Relaxed point defects in MgSnAsP (I212121)

Each is one defect in a periodic cell, named by the atoms that it adds and removes. Nearby atoms may have rearranged, and its site needn't be the most stable one. Unless it was free, the lattice is the bulk crystal's, which may come from another functional.

Mg in place of one Sn atom (As32Mg33P32Sn31, charge -2), relaxed in r2SCAN:
128
Lattice="-11.9088 0 11.7126 11.9088 0 11.7126 0 12.0531 11.7126" pbc="T T T"
As 1.465 0.008 2.961
Sn -2.963 1.427 4.444
Mg 0.057 4.471 4.522
P 4.465 0.06 5.836
P -1.515 0.047 5.877
P 1.514 2.963 5.876
Sn -5.938 1.51 7.307
Mg 0 1.505 7.265
Sn 5.936 1.501 7.299
Mg -2.951 4.458 7.281
Sn 0.004 7.506 7.3
As 1.495 0.023 8.749
As -4.414 0.011 8.801
As 7.476 0.003 8.783
As -1.494 2.98 8.756
As 4.411 3 8.791
As 1.512 6.018 8.802
Sn -0.075 4.482 10.23
Mg 2.936 1.431 10.311
Mg -2.937 1.577 10.322
Sn -5.947 4.519 10.27
Sn 5.946 4.508 10.255
Mg -2.977 7.521 10.345
Mg 2.967 7.52 10.344
Sn -0.009 10.539 10.275
Mg -8.931 1.51 10.355
Mg 8.927 1.5 10.35
P -4.472 3.067 11.73
P 1.483 3.063 11.682
P 7.438 3.062 11.711
P -1.48 5.994 11.729
P 4.469 5.97 11.716
P 1.493 9.092 11.719
Mg -5.945 1.499 13.085
Mg 0.002 1.503 13.055
Mg 5.944 1.511 13.083
Sn 2.953 4.506 13.135
Mg -0.001 7.536 13.094
Sn -2.977 4.539 13.152
Sn 8.94 4.492 13.174
As 7.38 0.002 14.615
As -7.382 3.01 14.614
As -1.448 3.018 14.629
As 4.493 3.026 14.639
As 1.457 6.024 14.641
As 7.412 6.019 14.642
As -1.447 9.05 14.633
As 4.493 9.04 14.64
As 10.44 3.001 14.675
As -4.5 6.028 14.655
Sn -2.979 1.515 16.113
Sn 2.98 1.495 16.116
Sn -8.934 7.52 16.122
Sn -2.972 7.548 16.124
Sn 2.964 7.542 16.137
Sn 8.943 7.516 16.139
Sn -8.948 1.584 16.151
Mg -5.962 4.516 16.197
Mg -0.004 4.524 16.195
Mg 5.959 4.513 16.208
Mg 5.949 10.547 16.204
Mg -5.943 10.551 16.204
Mg -0.061 10.591 16.235
P -1.49 0.05 17.563
P 4.464 0.048 17.58
P 7.442 2.95 17.556
P -4.463 2.963 17.574
P 1.49 2.96 17.564
P 10.421 6.047 17.573
P -7.444 6.073 17.577
P -1.489 6.08 17.57
P 4.464 6.078 17.569
P -4.459 8.996 17.583
P 1.484 9.012 17.568
P 7.443 8.983 17.568
Mg -8.961 4.503 18.915
Mg -2.978 4.527 18.95
Mg 2.978 4.519 18.949
Mg -2.944 10.566 18.929
Sn -0.001 1.505 19.012
Sn -5.953 7.533 19.001
Sn 5.953 7.531 19.022
Sn -0.006 7.555 19.013
Mg 2.949 10.601 18.981
As 1.52 0.002 20.504
As -1.522 3.009 20.503
As 4.429 3.007 20.503
As -4.434 6.037 20.503
As 1.52 6.034 20.494
As 7.48 6.022 20.485
As -7.476 9.026 20.505
As -1.511 9.042 20.52
As 4.425 9.041 20.481
As 10.388 9.028 20.493
Sn 0.078 10.578 21.943
Sn 0.006 4.524 21.989
Sn 5.944 10.546 21.977
Sn -5.949 10.553 21.974
Mg -2.97 7.54 22.059
Mg 2.977 7.544 22.056
P 1.484 3.061 23.438
P -1.495 5.97 23.435
P 4.468 5.982 23.419
P -4.47 9.09 23.432
P 1.482 9.069 23.444
P 7.439 9.084 23.416
P -7.442 12 23.428
P -1.48 11.996 23.397
P 4.471 11.999 23.437
P 10.421 12.004 23.436
Mg -0.002 1.505 24.838
Mg -5.955 7.529 24.806
Mg 0 7.527 24.807
Mg 5.954 7.534 24.807
Sn -2.951 10.553 24.849
Sn 2.989 4.521 24.876
Sn 2.98 10.528 24.864
Sn 8.916 10.545 24.874
Sn -8.944 10.568 24.887
As 1.446 6.016 26.35
As 1.451 12.044 26.344
As -1.458 9.034 26.358
As 4.504 9.042 26.369
As -4.492 12.035 26.35
Mg 0.003 10.538 27.908
P 1.488 8.983 29.284
Mg -2.979 10.542 30.659
Mg 2.977 10.536 30.664
